Relaxed structures: P63/mmc PdTe(10-10) on I4/mmm BaO2(110)

3 cells of PdTe(10-10) on 4 of BaO2(110), with [1-210] along [1-11]; the film is strained by +4.0% and −1.7% in the plane and −1.8% along its normal. The learned potential PET-MAD placed the film on the substrate, for up to three pairs of terminations. DFT then relaxed up to 6 Å on each side of the interface, with the rest of the substrate held and the rest of the film rigid, and the same atoms of each slab alone.

The interface (28 Ba, 56 O, 24 Pd and 24 Te atoms), relaxed in r2SCAN+rVV10:
132
Lattice="4.3344 0 0 0.2551 16.8509 0 0 0 46.08" pbc="T T F"
O 2.243 1.648 7.124
O 1.078 2.562 7.127
Ba 3.315 4.209 7.117
O 1.223 5.861 7.124
O 4.392 6.774 7.127
Ba 2.295 8.422 7.117
O 0.203 10.073 7.124
O 3.373 10.987 7.127
Ba 1.276 12.635 7.117
O 3.518 14.286 7.124
O 2.353 15.2 7.127
Ba 0.256 16.847 7.117
O 3.751 0.458 9.734
O 3.899 3.755 9.728
O 2.731 4.671 9.734
O 2.879 7.967 9.728
O 1.711 8.884 9.734
O 1.859 12.18 9.728
O 0.692 13.096 9.734
O 0.839 16.393 9.728
Ba 1.657 2.102 9.761
Ba 0.637 6.315 9.761
Ba 3.951 10.528 9.761
Ba 2.932 14.741 9.761
Ba 0 0 12.445
O 2.243 1.646 12.445
O 1.072 2.567 12.445
Ba 3.315 4.213 12.445
O 1.223 5.859 12.445
O 4.386 6.78 12.445
Ba 2.295 8.425 12.445
O 0.203 10.071 12.445
O 3.367 10.992 12.445
Ba 1.275 12.638 12.445
O 3.518 14.284 12.445
O 2.347 15.205 12.445
O 3.749 0.461 15.125
Ba 1.657 2.106 15.125
O 3.9 3.752 15.125
O 2.729 4.673 15.125
Ba 0.637 6.319 15.125
O 2.88 7.965 15.125
O 1.709 8.886 15.125
Ba 3.952 10.532 15.125
O 1.86 12.178 15.125
O 0.689 13.099 15.125
Ba 2.932 14.745 15.125
O 0.841 16.39 15.125
Ba 0 0 17.805
O 2.243 1.646 17.805
O 1.072 2.567 17.805
Ba 3.315 4.213 17.805
O 1.223 5.859 17.805
O 4.386 6.78 17.805
Ba 2.295 8.425 17.805
O 0.203 10.071 17.805
O 3.367 10.992 17.805
Ba 1.275 12.638 17.805
O 3.518 14.284 17.805
O 2.347 15.205 17.805
O 3.749 0.456 20.486
Ba 1.657 2.109 20.484
O 3.899 3.76 20.488
O 2.74 4.676 20.515
Ba 0.641 6.326 20.49
O 2.883 7.971 20.519
O 1.719 8.882 20.542
Ba 3.953 10.534 20.506
O 1.852 12.185 20.541
O 0.688 13.097 20.523
Ba 2.928 14.741 20.49
O 0.83 16.392 20.516
O 2.226 1.651 23.095
O 1.086 2.57 23.091
O 1.23 5.873 23.118
O 4.416 6.765 23.136
O 0.193 10.09 23.137
O 3.378 10.98 23.134
O 3.488 14.306 23.136
O 2.339 15.197 23.119
Ba 4.286 0.046 23.166
Ba 3.358 4.176 23.17
Ba 2.313 8.402 23.23
Ba 1.259 12.666 23.233
Te 1.585 4.891 26.225
Te 1.74 10.505 26.204
Te 1.906 16.104 26.227
Pd 3.813 0.661 27.309
Pd 3.756 3.487 27.309
Pd 3.792 6.292 27.301
Pd 3.855 9.105 27.3
Pd 3.962 11.899 27.305
Pd 4.033 14.709 27.306
Te 1.616 2.076 28.291
Te 1.665 7.7 28.314
Te 1.821 13.301 28.32
Te 3.808 4.889 29.692
Te 3.908 10.5 29.692
Te 4.011 16.116 29.693
Pd 1.602 0.678 30.74
Pd 1.627 3.476 30.738
Pd 1.662 6.295 30.744
Pd 1.725 9.095 30.745
Pd 1.757 11.909 30.747
Pd 1.822 14.71 30.746
Te 3.781 2.077 31.927
Te 3.866 7.694 31.927
Te 3.951 13.311 31.927
Te 1.657 4.886 33.147
Te 1.742 10.503 33.147
Te 1.827 16.12 33.147
Pd 3.765 0.662 34.31
Pd 3.799 3.486 34.307
Pd 3.85 6.279 34.31
Pd 3.884 9.103 34.307
Pd 3.935 11.896 34.31
Pd 3.969 14.72 34.307
Te 1.614 2.073 35.382
Te 1.699 7.69 35.382
Te 1.784 13.307 35.382
Te 3.828 4.876 36.784
Te 3.913 10.493 36.784
Te 3.998 16.11 36.784
Pd 1.589 0.676 37.747
Pd 1.674 6.293 37.747
Pd 1.759 11.909 37.747
Pd 1.652 3.457 37.752
Pd 1.737 9.074 37.752
Pd 1.822 14.691 37.752
Te 3.787 2.066 38.899
Te 3.872 7.682 38.899
Te 3.957 13.299 38.899

The strained slab of P63/mmc PdTe(10-10) alone (24 Pd and 24 Te atoms), relaxed in r2SCAN+rVV10:
48
Lattice="4.3344 0 0 0.2551 16.8509 0 0 0 25.92" pbc="T T F"
Te 1.659 4.884 6.638
Te 1.741 10.502 6.64
Te 1.82 16.117 6.638
Pd 3.778 0.662 7.746
Pd 3.869 6.279 7.746
Pd 3.937 11.896 7.748
Pd 3.943 14.725 7.749
Pd 3.784 3.491 7.751
Pd 3.879 9.108 7.75
Te 1.613 2.077 8.715
Te 1.705 7.694 8.715
Te 1.774 13.313 8.715
Te 3.821 4.888 10.124
Te 3.907 10.505 10.124
Te 3.989 16.122 10.123
Pd 1.588 0.68 11.168
Pd 1.633 3.481 11.167
Pd 1.673 6.297 11.167
Pd 1.722 9.098 11.165
Pd 1.759 11.914 11.169
Pd 1.801 14.715 11.165
Te 3.778 2.083 12.35
Te 3.863 7.7 12.35
Te 3.948 13.317 12.35
Te 1.654 4.892 13.57
Te 1.739 10.509 13.57
Te 1.824 16.126 13.57
Pd 3.762 0.668 14.734
Pd 3.796 3.492 14.731
Pd 3.847 6.285 14.734
Pd 3.881 9.109 14.731
Pd 3.932 11.902 14.734
Pd 3.966 14.726 14.731
Te 1.611 2.079 15.806
Te 1.696 7.696 15.806
Te 1.782 13.313 15.806
Te 3.825 4.882 17.207
Te 3.91 10.499 17.207
Te 3.995 16.116 17.207
Pd 1.585 0.682 18.171
Pd 1.649 3.463 18.176
Pd 1.671 6.298 18.171
Pd 1.734 9.08 18.176
Pd 1.756 11.915 18.171
Pd 1.819 14.697 18.176
Te 3.784 2.071 19.322
Te 3.869 7.688 19.322
Te 3.954 13.305 19.322
